Relaxed point defects in Ag2PCuSe4 (I-4)

Each is one defect in a periodic cell, named by the atoms that it adds and removes. Nearby atoms may have rearranged, and its site needn't be the most stable one. Unless it was free, the lattice is the bulk crystal's, which may come from another functional.

One Ag vacancy (Ag11Cu6P6Se24, charge -1), loosely relaxed in r2SCAN:
47
Lattice="-8.9095 2.9699 -5.2879 -2.9699 8.9095 5.2879 2.9699 8.9095 -5.2879" pbc="T T T"
Cu -5.9 8.902 -8.012
Ag -3.002 11.8 -8.018
Se -4.711 7.369 -6.591
Se -7.128 10.459 -6.635
Se -1.194 10.522 -6.622
Se -4.738 13.253 -6.632
Se -7.111 16.397 -6.628
P -5.944 5.945 -5.332
Ag -2.917 8.934 -5.307
P -5.951 11.881 -5.325
P 0.012 11.894 -5.259
Ag -2.991 14.829 -5.307
P -5.954 17.81 -5.269
Se -7.4 19.049 -4.16
Se 1.441 10.641 -4.143
Se -4.57 4.762 -3.99
Se -7.326 7.145 -4.009
Se -1.407 7.121 -3.978
Se -4.553 10.69 -4.026
Se -7.35 13.064 -4.008
Se -1.411 13.104 -3.979
Se -4.52 16.611 -3.991
Cu -8.937 5.896 -2.71
Ag -5.924 8.901 -2.655
Ag 0.054 8.942 -2.715
Cu -2.994 5.926 -2.637
Cu -8.93 11.904 -2.597
Cu -2.987 11.868 -2.637
Ag -5.942 14.83 -2.648
Ag -0.04 14.889 -2.573
Cu -2.946 17.768 -2.585
Se -1.77 4.373 -1.299
Se -4.167 7.518 -1.298
Se -7.698 10.279 -1.298
Se -1.755 10.291 -1.309
Se -4.197 13.42 -1.275
Se -10.136 13.392 -1.176
Se -1.724 16.3 -1.138
Ag 0.002 5.944 -0.015
P -2.964 8.913 0.013
Ag -5.982 11.859 0.031
Ag -0.005 11.905 -0.017
P -2.975 14.863 -0.015
Se -1.572 7.714 1.306
Se -4.361 10.092 1.316
Se -1.617 13.63 1.306
Ag -2.925 11.819 2.71

One P vacancy (Ag12Cu6P5Se24, charge -5), loosely relaxed in r2SCAN:
47
Lattice="-8.9095 2.9699 -5.2879 -2.9699 8.9095 5.2879 2.9699 8.9095 -5.2879" pbc="T T T"
Ag -6.284 11.566 -9.879
Cu -6.134 8.84 -7.958
Se -1.173 10.516 -6.666
Se -4.728 7.354 -6.57
Se -4.946 13.192 -6.628
Se -7.111 10.398 -6.543
Se -7.114 16.415 -6.543
P -5.95 6.035 -5.272
P -5.927 17.818 -5.222
Ag -8.463 14.788 -4.875
Ag -2.819 9.023 -4.82
Se -4.458 4.706 -4.181
Se -4.491 10.771 -4.189
Se -1.461 13.042 -4.097
Se -1.295 7.109 -3.976
Se -7.188 7.391 -4.022
Se 1.502 10.957 -3.884
Se -7.393 12.766 -3.866
Se -4.604 16.51 -3.942
Se -7.246 18.931 -3.765
Cu -2.784 11.375 -2.785
Cu -3.057 6.018 -2.734
Ag 0.363 8.899 -2.723
Ag -0.021 14.723 -2.703
Cu -2.993 17.774 -2.687
Ag -5.964 3.256 -2.57
Cu -8.525 6.13 -2.56
Ag -5.822 9.34 -2.574
Cu -9.219 12.304 -2.558
Ag -6.144 14.538 -2.548
Se -3.945 13.327 -1.627
Se -1.786 4.435 -1.374
Se -7.958 10.396 -1.408
Se -4.279 7.504 -1.306
Se -1.717 16.256 -1.273
Se -1.597 10.193 -1.154
Se -10.39 13.479 -0.944
Ag -5.876 11.826 -0.501
Ag -6.206 5.894 -0.424
Ag -0.119 6.116 -0.302
P -2.982 14.762 -0.119
P -2.961 3.003 -0.045
P -2.985 8.887 -0.024
Se -1.547 13.507 1.108
Se -4.451 10.139 1.198
Se -1.674 7.742 1.37
Ag -2.955 11.85 2.612

One P vacancy (Ag12Cu6P5Se24, charge -4, atomic moments summing to 0.8 μB), loosely relaxed in r2SCAN:
47
Lattice="-8.9095 2.9699 -5.2879 -2.9699 8.9095 5.2879 2.9699 8.9095 -5.2879" pbc="T T T"
Cu -6.44 8.766 -7.88
Se -7.066 10.731 -6.77
Se -1.047 10.754 -6.82
Se -4.896 7.459 -6.509
Se -4.784 13.361 -6.425
Se -7.172 16.292 -6.416
Ag -8.438 8.818 -5.783
P -6.019 6.006 -5.278
P -5.869 17.724 -5.186
Ag -2.254 9.263 -4.981
Ag -8.465 14.382 -4.873
Se -4.232 10.661 -4.291
Se -4.562 4.671 -4.21
Se -1.514 6.96 -4.164
Ag 2.238 8.139 -4.128
Se -1.325 13.171 -4.007
Se -4.472 16.441 -3.973
Se -7.238 7.288 -3.883
Se 1.357 10.809 -3.947
Se -7.198 18.778 -3.748
Se -7.116 12.599 -3.644
Ag -6.207 3.202 -2.693
Cu -3.219 5.927 -2.692
Ag -0.233 8.771 -2.692
Ag -5.859 9.464 -2.725
Cu -2.929 11.718 -2.697
Ag -6.387 14.87 -2.741
Cu -8.787 5.978 -2.602
Cu -9.136 12.415 -2.594
Cu -3.023 17.728 -2.585
Se -4.155 13.508 -1.61
Se -4.22 7.69 -1.434
Se -7.998 10.331 -1.409
Se -1.725 4.611 -1.299
Se -1.638 10.395 -1.153
Se -1.714 16.249 -1.208
Se -10.433 13.491 -0.99
Ag -5.789 11.597 -0.573
Ag -5.78 5.843 -0.386
P -2.983 14.711 -0.128
P -2.865 3.129 -0.026
P -2.931 8.952 -0.006
Se -1.544 13.417 1.023
Se -1.551 7.818 1.293
Se -4.424 10.108 1.252
Ag -3.016 11.938 2.642
Ag -2.795 5.959 2.685

One interstitial Se atom (Ag12Cu6P6Se25, charge -2), loosely relaxed in r2SCAN:
49
Lattice="-8.9095 2.9699 -5.2879 -2.9699 8.9095 5.2879 2.9699 8.9095 -5.2879" pbc="T T T"
Ag -5.984 11.838 -10.442
Cu -5.659 8.825 -7.865
Ag -2.876 11.864 -7.766
Se -7.054 10.39 -6.667
Se -0.995 10.492 -6.668
Se -4.724 13.262 -6.561
Se -7.221 16.356 -6.404
Se -4.568 7.374 -6.341
P -5.965 11.833 -5.298
P -5.972 6.047 -5.209
Ag -2.777 9.236 -5.143
Ag -3.115 14.634 -4.875
Se -7.52 13.124 -4.201
Se -1.443 7.291 -4.097
Se -4.509 10.745 -3.965
Se 1.622 10.858 -4.021
Se -1.313 12.828 -3.95
Se -7.244 19.144 -3.966
Se -4.663 4.879 -3.856
Se -7.329 7.303 -3.946
Se -4.694 16.655 -3.94
Ag 0.474 8.748 -3.146
Cu -3.013 6.193 -2.711
Ag -5.606 8.829 -2.607
Ag -0.019 14.715 -2.62
Cu -8.804 6.11 -2.483
Cu -8.812 12.036 -2.538
Ag -6.279 14.524 -2.432
Se -3.804 13.952 -2.229
Cu -3.165 11.679 -1.966
Se -1.778 9.79 -1.591
Se -7.778 10.091 -1.557
Se -1.797 4.448 -1.468
Se -1.652 16.363 -1.328
Se -10.131 13.483 -1.175
Se -4.291 7.286 -1.013
Ag -6.8 12.259 -0.53
P -2.939 14.821 -0.153
P -2.834 3.029 -0.053
Ag -0.02 5.897 -0.129
Ag -0.602 11.498 -0.067
P -2.852 8.668 0.028
P -8.954 8.94 -0.013
Se -4.326 11.92 0.104
Se -1.095 13.57 1.245
Se -1.461 7.593 1.38
Se -4.008 10.025 1.549
Cu -5.881 8.856 2.464
Ag -2.607 12.381 2.897

One interstitial Se atom (Ag12Cu6P6Se25, charge -1, atomic moments summing to 0.7 μB), loosely relaxed in r2SCAN:
49
Lattice="-8.9095 2.9699 -5.2879 -2.9699 8.9095 5.2879 2.9699 8.9095 -5.2879" pbc="T T T"
Cu -5.879 8.856 -7.909
Ag -2.964 11.77 -7.774
Cu -5.87 14.893 -7.802
Se -0.958 10.5 -6.76
Se -7.096 10.485 -6.65
Se -4.663 13.296 -6.487
Se -7.244 16.335 -6.522
Se -4.693 7.423 -6.408
Ag -2.65 9.065 -5.314
P -5.902 11.845 -5.283
P -6.026 17.766 -5.276
Ag -8.798 3.035 -5.198
P -6.004 6.087 -5.161
Ag -2.956 14.762 -4.863
Se -1.38 7.172 -4.074
Se -4.456 10.584 -4.092
Se 1.567 10.759 -4.019
Se -1.304 12.839 -3.991
Se -7.344 13.045 -3.998
Se -7.322 19.049 -3.971
Se -7.397 7.302 -3.92
Se -4.738 16.548 -3.914
Se -4.749 4.913 -3.763
Ag 0.203 8.87 -2.907
Cu -2.938 6.04 -2.673
Ag -0.02 14.755 -2.738
Ag -5.682 8.863 -2.573
Cu -8.836 11.941 -2.5
Cu -3.418 11.549 -2.2
Ag -6.171 14.579 -2.243
Se -3.689 13.947 -2.094
Se -1.695 4.442 -1.37
Se -7.783 10.05 -1.443
Se -1.689 10.085 -1.418
Se -1.527 16.432 -1.314
Se -10.072 13.529 -1.226
Se -4.161 7.369 -1.106
Ag -6.947 12.302 -0.441
P -2.794 14.928 -0.154
P -2.817 2.997 -0.067
Se -4.437 11.954 -0.097
Ag 0.013 6.005 -0.044
P -2.832 8.798 0.006
Ag -0.075 11.682 -0.022
Se -1.357 13.616 1.188
Se -1.477 7.692 1.375
Se -4.156 10.036 1.442
Cu -5.897 8.735 2.446
Ag -2.787 12.069 2.711

One interstitial Ag atom (Ag13Cu6P6Se24, charge +1), relaxed in r2SCAN:
49
Lattice="-8.9095 2.9699 -5.2879 -2.9699 8.9095 5.2879 2.9699 8.9095 -5.2879" pbc="T T T"
Cu -5.895 8.842 -7.858
Cu -5.873 14.772 -7.896
Ag -3.232 11.364 -7.486
Se -0.981 10.369 -6.66
Se -7.086 10.456 -6.561
Se -7.157 16.312 -6.579
Se -4.692 7.327 -6.468
Se -4.69 13.254 -6.48
Ag -3.032 9.189 -5.346
P -6.023 17.725 -5.261
P -6.025 6.018 -5.21
P -5.964 11.88 -5.21
Se -1.38 7.217 -4.184
Se -1.431 13.075 -4.158
Se -7.458 18.97 -4.062
Se -7.462 7.221 -4.007
Se -7.413 13.046 -3.978
Se 1.369 10.719 -3.945
Se -4.71 16.519 -3.868
Se -4.666 10.639 -3.847
Se -4.857 4.855 -3.63
Cu -2.782 5.884 -2.778
Cu -2.803 11.653 -2.789
Ag 0.075 8.78 -2.678
Ag 0.01 14.692 -2.696
Ag -5.969 8.722 -2.451
Cu -8.863 11.776 -2.548
Ag -6.026 14.642 -2.472
Se -3.877 13.463 -1.467
Se -1.635 4.335 -1.354
Se -3.995 7.434 -1.352
Se -1.622 10.249 -1.3
Se -10.039 13.457 -1.282
Se -1.586 16.294 -1.339
Se -7.695 10.227 -1.159
P -2.832 14.928 -0.075
Ag -0.004 0.172 -0.014
P -2.89 3.019 -0.04
Ag -0.063 6.056 -0.032
Ag -5.965 6.185 -0.042
P -2.876 8.882 -0.028
Ag -0.072 11.934 0.069
Ag -5.815 13.387 0.142
Se -4.331 10.114 1.119
Ag -6.999 11.113 1.247
Se -1.578 7.694 1.37
Se -1.606 13.703 1.358
Cu -5.807 8.714 2.377
Ag -2.91 11.729 2.571

One interstitial P atom (Ag12Cu6P7Se24, charge +3), loosely relaxed in r2SCAN:
49
Lattice="-8.9095 2.9699 -5.2879 -2.9699 8.9095 5.2879 2.9699 8.9095 -5.2879" pbc="T T T"
Cu -5.842 9.011 -7.852
Ag -2.958 11.829 -7.84
Se -4.681 7.329 -6.629
Se -1.178 10.474 -6.572
Se -4.749 13.268 -6.597
Se -7.124 10.472 -6.501
Se -7.189 16.311 -6.523
P -6.021 6.038 -5.4
Ag -8.914 8.928 -5.275
Ag -3.092 9.033 -5.334
P -5.989 17.739 -5.278
P -5.919 11.909 -5.232
P -0.029 11.872 -5.219
Ag -8.896 14.703 -5.219
Se -1.259 7.369 -4.079
Se -4.738 4.797 -4.008
Se -7.358 7.17 -4.036
Se 1.444 10.71 -4.017
Se -1.408 13.113 -3.951
Se -4.498 16.593 -4.008
Se -7.29 19.046 -4.003
Se -4.54 10.732 -3.912
Se -7.275 13.074 -3.891
Cu -2.726 5.869 -2.933
Ag -5.841 8.827 -2.67
Cu -8.888 5.966 -2.645
Ag 0.172 8.99 -2.562
Cu -8.914 11.874 -2.629
Cu -2.998 11.943 -2.57
Ag -5.808 14.816 -2.617
Se -4.038 7.365 -1.467
Se -7.782 10.14 -1.396
Se -10.162 13.509 -1.443
Se -1.609 16.309 -1.399
Se -1.731 10.312 -1.347
Se -1.735 4.343 -1.229
Se -4.093 13.503 -1.089
P -2.869 8.804 -0.171
Ag -5.918 5.928 -0.079
Ag -11.786 11.936 -0.02
P -2.764 15.059 0
Ag -6.525 11.433 0.429
Se -4.349 9.995 1.167
P -4.788 12.966 1.166
Se -1.548 7.728 1.251
Se -1.392 13.795 1.27
Ag -2.87 11.918 2.339
Ag -2.814 5.884 2.59
Cu -5.939 8.928 2.627

One interstitial P atom (Ag12Cu6P7Se24, charge +1), relaxed in r2SCAN:
49
Lattice="-8.9095 2.9699 -5.2879 -2.9699 8.9095 5.2879 2.9699 8.9095 -5.2879" pbc="T T T"
Cu -6.044 8.797 -7.92
Cu -5.836 14.775 -7.87
Se -1.213 10.527 -6.691
Se -7.168 10.478 -6.611
Se -4.643 13.122 -6.648
Se -7.208 16.273 -6.591
Se -4.675 7.364 -6.548
Ag -8.888 2.998 -5.295
P -5.975 11.9 -5.294
P -6.018 17.669 -5.29
P -5.891 6.019 -5.231
Ag -3.177 9.323 -5.242
Se -7.407 7.171 -4.058
Se 1.461 10.787 -4.105
Se -1.469 13.083 -4.07
Se -7.206 13.215 -3.951
Se -4.598 16.513 -3.975
Se -7.418 18.888 -4.028
Se -1.377 7.952 -3.894
Se -4.525 5.008 -3.753
Se -4.903 10.589 -3.845
Cu -2.262 5.872 -3.081
Ag -5.858 2.871 -2.996
Cu -2.997 11.646 -2.931
Cu -8.675 11.897 -2.666
Cu -2.991 17.789 -2.663
Ag -5.944 8.38 -2.257
Ag 0.263 9.362 -2.331
Ag -5.622 14.766 -2.169
Se -1.62 4.271 -1.383
Se -3.876 7.294 -1.287
Se -7.734 10.076 -1.345
Se -1.859 10.301 -1.274
Se -1.646 16.316 -1.344
Se -4.373 12.698 -1.181
Se -9.869 13.294 -1.124
P -3.631 15.794 -0.487
Ag -6.001 6.048 -0.196
P -2.998 3.009 -0.078
Ag -0.103 6.022 -0.043
Ag -0.033 11.691 -0.026
P -2.962 8.836 0.067
Ag -6.59 11.852 0.162
P -3.603 13.908 0.593
Se -4.403 10.038 1.229
Se -1.512 7.761 1.413
Se -1.604 13.314 1.43
Ag -2.876 5.827 2.513
Ag -2.871 11.425 2.844

One interstitial P atom (Ag12Cu6P7Se24, charge +2, atomic moments summing to 0.8 μB), loosely relaxed in r2SCAN:
49
Lattice="-8.9095 2.9699 -5.2879 -2.9699 8.9095 5.2879 2.9699 8.9095 -5.2879" pbc="T T T"
Cu -6.041 8.803 -7.902
Cu -5.84 14.782 -7.859
Se -1.204 10.51 -6.678
Se -7.174 10.488 -6.584
Se -4.644 13.125 -6.641
Se -7.218 16.274 -6.59
Se -4.674 7.365 -6.531
Ag -8.871 2.999 -5.287
P -5.972 11.909 -5.281
P -6.019 17.677 -5.299
P -5.891 6.009 -5.216
Ag -3.19 9.353 -5.248
Se -7.41 7.175 -4.058
Se 1.47 10.782 -4.107
Se -1.475 13.074 -4.065
Se -4.6 16.51 -3.992
Se -7.427 18.889 -4.024
Se -1.419 7.956 -3.921
Se -7.2 13.246 -3.934
Se -4.892 10.603 -3.83
Se -4.518 5 -3.732
Cu -2.254 5.884 -3.069
Ag -5.847 2.854 -2.975
Cu -2.991 11.64 -2.889
Cu -8.668 11.895 -2.682
Cu -2.991 17.785 -2.681
Ag 0.259 9.339 -2.373
Ag -5.922 8.395 -2.292
Ag -5.609 14.758 -2.171
Se -1.618 4.267 -1.384
Se -7.735 10.068 -1.359
Se -3.859 7.285 -1.306
Se -1.822 10.295 -1.262
Se -1.66 16.323 -1.329
Se -4.406 12.67 -1.164
Se -9.864 13.304 -1.144
P -3.639 15.771 -0.486
Ag -5.991 6.044 -0.216
P -2.993 3.004 -0.071
Ag -0.106 6.018 -0.033
Ag -0.012 11.698 -0.022
P -2.946 8.831 0.054
Ag -6.635 11.854 0.157
P -3.609 13.9 0.597
Se -4.407 10.037 1.203
Se -1.518 7.748 1.415
Se -1.605 13.346 1.418
Ag -2.907 5.827 2.524
Ag -2.864 11.44 2.803

Se in place of one Ag atom (Ag11Cu6P6Se25, charge +1), loosely relaxed in r2SCAN:
48
Lattice="-8.9095 2.9699 -5.2879 -2.9699 8.9095 5.2879 2.9699 8.9095 -5.2879" pbc="T T T"
Cu -5.897 8.94 -7.975
Se -1.245 10.553 -6.701
Se -7.124 16.35 -6.66
Se -4.677 7.39 -6.592
Se -7.118 10.476 -6.606
Se -4.746 13.287 -6.611
P -5.853 6.024 -5.251
Ag -8.88 8.95 -5.281
Se 2.894 8.929 -5.298
Ag -2.918 8.993 -5.31
P -5.943 11.901 -5.312
Ag -2.959 14.811 -5.27
Se 1.344 10.659 -4.151
Se -7.355 18.985 -4.189
Se -4.504 4.772 -3.986
Se -7.313 7.161 -3.997
Se -1.425 7.167 -3.975
Se -4.548 10.705 -4.024
Se -7.341 13.081 -3.986
Se -4.532 16.581 -3.972
Se -1.379 13.099 -3.934
Ag -6.038 2.975 -2.793
Cu -8.937 5.868 -2.767
Ag -5.88 8.904 -2.673
Cu -2.966 5.96 -2.623
Ag 0.036 8.907 -2.626
Cu -8.931 11.887 -2.613
Cu -2.995 11.865 -2.64
Ag -5.929 14.798 -2.604
Cu -2.955 17.787 -2.602
Se -1.742 4.409 -1.309
Se -4.174 7.51 -1.286
Se -7.675 10.267 -1.335
Se -1.758 10.302 -1.307
Se -4.191 13.395 -1.254
Se -10.063 13.447 -1.173
Se -1.784 16.231 -1.16
P -3.043 3.064 -0.099
P -8.842 8.81 -0.092
P -2.963 8.908 0.003
Ag -5.973 11.797 0.049
Ag -0.011 11.878 0.006
P -3.05 14.781 0.1
Se -1.563 7.717 1.287
Se -4.342 10.084 1.329
Se -1.6 13.625 1.363
Ag -2.96 6.013 2.706
Ag -2.936 11.797 2.73

Se in place of one Cu atom (Ag12Cu5P6Se25, charge +1), relaxed in r2SCAN:
48
Lattice="-8.9095 2.9699 -5.2879 -2.9699 8.9095 5.2879 2.9699 8.9095 -5.2879" pbc="T T T"
Cu -5.966 8.868 -7.9
Ag -3.153 12 -7.791
Se -1.228 10.545 -6.731
Se -7.072 10.555 -6.593
Se -4.713 7.414 -6.481
Se -6.805 16.438 -6.526
Se -4.523 13.302 -6.024
P -5.905 5.892 -5.395
Ag -8.769 15.091 -5.367
Ag -2.946 9.141 -5.214
P -5.917 11.865 -5.108
P -5.933 17.915 -5.123
Se 1.34 10.386 -4.707
Se -7.534 7.059 -4.206
Se -1.366 7.228 -4.046
Se -7.446 13.021 -3.964
Se -1.464 13.042 -3.962
Se -4.644 4.771 -3.94
Se -7.375 19.075 -3.868
Se -4.737 10.5 -3.757
Se -4.68 16.674 -3.731
Se -8.85 5.247 -3.233
Cu -2.96 5.995 -2.743
Ag 0.13 9.013 -2.724
Cu -8.956 11.682 -2.653
Cu -2.996 11.677 -2.638
Ag -6.254 8.659 -2.467
Ag -6.067 14.699 -2.533
Ag 0.031 14.444 -2.308
Se -10.057 13.521 -1.516
Se -4.121 7.568 -1.35
Se -4.089 13.459 -1.354
Se -1.718 16.194 -1.382
Se -1.807 4.49 -1.3
Se -1.634 10.326 -1.219
Se -7.672 10.392 -1.117
Ag -11.469 11.551 -0.469
P -3.126 3.102 -0.135
Ag -0.117 6.315 -0.067
P -2.941 8.96 0.013
Ag -5.912 12.092 -0.018
P -2.952 14.887 -0.018
Ag -5.757 6.376 0.332
Se -4.398 10.172 1.212
Se -1.6 13.67 1.304
Se -1.799 7.641 1.445
Cu -5.86 8.914 2.598
Ag -3.097 11.937 2.614

Ag in place of one Se atom (Ag13Cu6P6Se23, charge +1), loosely relaxed in r2SCAN:
48
Lattice="-8.9095 2.9699 -5.2879 -2.9699 8.9095 5.2879 2.9699 8.9095 -5.2879" pbc="T T T"
Cu -5.986 8.895 -7.947
Se -7.152 10.553 -6.683
Se -4.685 7.432 -6.555
Se -1.2 10.544 -6.616
Se -4.668 13.253 -6.641
Se -7.122 16.354 -6.623
P -5.919 11.885 -5.367
P -5.881 5.98 -5.328
P -5.963 17.743 -5.298
Ag -8.696 3.093 -5.202
Ag -2.865 8.964 -5.22
Ag -8.843 14.871 -5.204
Ag -3.041 14.732 -5.079
Se -7.339 7.137 -4.086
Se -4.441 4.863 -4.014
Se -1.336 7.2 -3.962
Se -4.647 10.586 -4.017
Se 1.397 10.724 -4.031
Se -7.371 12.958 -3.987
Se -7.296 18.952 -3.982
Se -1.326 13.15 -3.865
Se -4.485 16.605 -3.905
Cu -2.793 11.517 -3.045
Ag -6.269 14.966 -2.96
Ag -5.846 3.007 -2.842
Cu -8.843 5.907 -2.707
Cu -2.916 6.073 -2.592
Ag -5.948 8.775 -2.615
Ag -0.066 9.069 -2.625
Cu -8.998 11.789 -2.603
Ag -0.003 14.985 -2.446
Ag -3.683 13.96 -2.288
Se -10.046 13.499 -1.362
Se -1.778 4.413 -1.307
Se -7.751 10.194 -1.341
Se -4.212 7.497 -1.213
Se -1.809 10.418 -1.237
Se -1.651 16.477 -1.134
Ag 0.038 5.997 -0.082
P -2.975 14.923 -0.097
P -2.941 2.996 -0.038
P -3.007 8.946 0.006
Ag -6.439 11.468 0.502
Se -1.607 7.7 1.247
Se -1.582 13.693 1.22
Se -4.299 10.2 1.355
Cu -5.864 8.954 2.661
Ag -2.902 12.002 2.675

Ag in place of one Se atom (Ag13Cu6P6Se23, charge -1), loosely relaxed in r2SCAN:
48
Lattice="-8.9095 2.9699 -5.2879 -2.9699 8.9095 5.2879 2.9699 8.9095 -5.2879" pbc="T T T"
Cu -5.742 8.877 -7.808
Se -7.196 10.4 -6.652
Se -1.128 10.584 -6.684
Se -4.509 7.238 -6.629
Se -4.801 13.202 -6.566
Se -7.147 16.501 -6.643
Ag -2.791 8.971 -5.397
Ag -8.668 3.258 -5.271
P -5.836 5.948 -5.328
P -6.048 11.777 -5.324
P -6.005 17.905 -5.228
Ag -3.786 14.559 -4.542
Se -4.416 4.699 -4.157
Se -7.294 7.123 -4.066
Se -4.759 10.357 -4.131
Se -7.489 12.978 -4.084
Se 1.456 10.731 -4.027
Se -7.404 19.146 -3.99
Se -1.742 12.975 -3.948
Se -1.411 7.348 -3.803
Se -4.808 16.721 -3.687
Cu -3.188 11.406 -2.797
Ag -5.9 3.095 -2.724
Cu -3.015 5.958 -2.652
Cu -8.937 11.646 -2.688
Cu -8.878 5.972 -2.626
Ag 0.068 9.109 -2.536
Ag -0.463 14.677 -2.477
Ag -6.057 8.759 -2.389
Ag -5.867 14.221 -2.444
Ag -3.243 13.834 -1.834
Se -9.984 13.523 -1.477
Se -1.688 4.374 -1.396
Se -4.232 7.387 -1.153
Se -1.802 10.352 -1.187
Se -7.672 10.374 -1.128
Se -1.669 16.527 -1.072
Ag -5.086 11.926 -0.912
P -2.91 3.044 -0.043
Ag -0.107 5.995 0.013
P -3.028 8.848 0.019
Ag -0.054 12.103 0.009
P -2.971 15.088 0.179
Se -4.467 10.181 1.141
Se -1.778 7.603 1.43
Se -1.543 13.845 1.435
Ag -2.934 11.852 2.464
Cu -5.879 8.915 2.617

Ag in place of one Se atom (Ag13Cu6P6Se23, charge -2, atomic moments summing to 0.7 μB), relaxed in r2SCAN:
48
Lattice="-8.9095 2.9699 -5.2879 -2.9699 8.9095 5.2879 2.9699 8.9095 -5.2879" pbc="T T T"
Cu -5.755 8.873 -7.833
Se -7.22 10.419 -6.723
Se -1.013 10.644 -6.737
Se -4.504 7.248 -6.635
Se -4.807 13.243 -6.578
Se -7.093 16.495 -6.605
Ag -2.682 9.038 -5.483
P -6.069 11.791 -5.396
P -5.83 5.999 -5.286
Ag -8.69 3.316 -5.249
P -6 17.921 -5.179
Ag -4.023 14.492 -4.371
Se -4.76 10.321 -4.276
Se -7.535 12.993 -4.191
Se -4.455 4.749 -4.085
Se -7.247 7.235 -4.029
Se 1.473 10.824 -4.043
Se -7.416 19.171 -3.984
Se -1.393 7.368 -3.878
Se -1.908 13.079 -3.812
Se -4.858 16.745 -3.613
Cu -3.249 11.349 -2.859
Ag -5.891 3.078 -2.653
Cu -8.827 6.033 -2.677
Cu -2.942 5.976 -2.667
Cu -8.899 11.649 -2.722
Ag 0.087 9.149 -2.631
Ag -5.956 8.908 -2.317
Ag -0.417 14.574 -2.327
Ag -6.117 13.944 -2.18
Ag -3.467 13.661 -1.687
Se -1.562 4.386 -1.509
Se -9.945 13.526 -1.424
Se -1.821 10.322 -1.259
Se -4.196 7.358 -1.162
Se -7.661 10.442 -1.079
Se -1.607 16.569 -1.088
Ag -5.166 11.629 -0.94
P -2.871 3.186 -0.08
Ag -0.165 12.159 -0.122
Ag -0.076 5.98 -0.007
P -2.972 8.791 0.015
P -2.93 15.129 0.097
Se -4.376 10.096 1.188
Se -1.734 7.552 1.436
Se -1.554 13.853 1.405
Ag -2.842 11.784 2.455
Cu -5.862 8.863 2.589

Cu in place of one Se atom (Ag12Cu7P6Se23, charge +1), relaxed in r2SCAN:
48
Lattice="-8.9095 2.9699 -5.2879 -2.9699 8.9095 5.2879 2.9699 8.9095 -5.2879" pbc="T T T"
Cu -5.938 8.914 -7.931
Cu -5.958 14.825 -7.921
Se -4.694 7.339 -6.606
Se -7.154 10.503 -6.585
Se -1.207 10.507 -6.595
Se -4.706 13.269 -6.592
Se -7.139 16.393 -6.569
P -5.92 5.946 -5.327
Ag -8.906 8.913 -5.289
Ag -2.956 8.939 -5.283
P -5.94 11.897 -5.317
P -0.029 11.897 -5.277
P -5.95 17.794 -5.256
Ag -8.872 3.008 -5.242
Ag -8.87 14.91 -5.182
Ag -3.014 14.882 -5.234
Se -4.464 4.759 -4.068
Se -7.333 7.085 -4.013
Se -1.393 7.158 -4.016
Se -4.64 10.606 -3.975
Se 1.36 10.702 -3.991
Se -7.317 19.015 -3.97
Se -7.338 13.042 -3.938
Se -1.422 13.142 -3.948
Se -4.533 16.623 -3.902
Cu -2.871 11.599 -2.896
Ag -5.881 3.017 -2.732
Cu -2.947 5.977 -2.653
Ag -5.926 14.754 -2.664
Ag -5.998 8.816 -2.597
Ag -0.04 8.939 -2.644
Cu -8.959 11.848 -2.629
Ag 0 14.878 -2.558
Cu -3.962 13.326 -1.374
Se -1.802 4.402 -1.257
Se -4.17 7.514 -1.301
Se -7.739 10.263 -1.301
Se -10.111 13.455 -1.323
Se -1.755 10.396 -1.238
Se -1.748 16.295 -1.238
P -3.013 14.827 -0.068
P -3.003 8.942 -0.007
Ag -5.956 11.87 -0.046
Se -1.621 7.736 1.282
Se -4.381 10.195 1.267
Se -1.605 13.679 1.301
Cu -5.883 8.936 2.665
Ag -2.98 11.936 2.69

Cu in place of one Se atom (Ag12Cu7P6Se23, charge -1), loosely relaxed in r2SCAN:
48
Lattice="-8.9095 2.9699 -5.2879 -2.9699 8.9095 5.2879 2.9699 8.9095 -5.2879" pbc="T T T"
Cu -5.749 8.838 -7.795
Se -7.196 10.439 -6.747
Se -1.228 10.53 -6.562
Se -4.771 13.262 -6.616
Se -7.105 16.453 -6.58
Ag -2.748 8.604 -5.461
P -6.041 11.802 -5.418
P -5.838 5.963 -5.332
Ag -8.742 3.187 -5.184
P -0.058 11.922 -5.227
P -5.946 17.848 -5.204
Ag -3.291 14.648 -4.798
Se -4.597 10.448 -4.361
Se -4.435 4.702 -4.158
Se -7.493 13.011 -4.18
Se -7.225 7.209 -4.034
Se 1.397 10.792 -3.95
Se -7.33 19.062 -3.939
Se -1.494 13.014 -3.758
Se -1.33 7.232 -3.723
Se -4.713 16.588 -3.736
Cu -3.453 11.846 -2.841
Ag -5.434 13.845 -2.829
Ag -5.876 3.091 -2.721
Cu -8.822 6.035 -2.669
Cu -8.999 11.858 -2.687
Cu -3.145 6.03 -2.642
Cu -2.972 17.788 -2.598
Ag -5.931 9.079 -2.542
Ag -0.031 9.172 -2.493
Ag -0.146 14.897 -2.443
Se -7.497 16.02 -1.453
Se -10.107 13.542 -1.367
Se -1.895 4.431 -1.259
Se -2.006 10.403 -1.312
Se -4.345 7.464 -1.165
Se -7.752 10.398 -1.198
Cu -3.587 13.556 -1.212
Ag -5.319 11.676 -0.952
Se -1.667 16.495 -1.047
Ag -0.161 12.034 -0.104
Ag -0.017 5.927 -0.032
P -3.093 8.916 0.024
P -2.901 15.002 0.182
Se -1.686 7.695 1.292
Se -4.482 10.181 1.258
Se -1.507 13.742 1.457
Ag -3.069 11.959 2.634
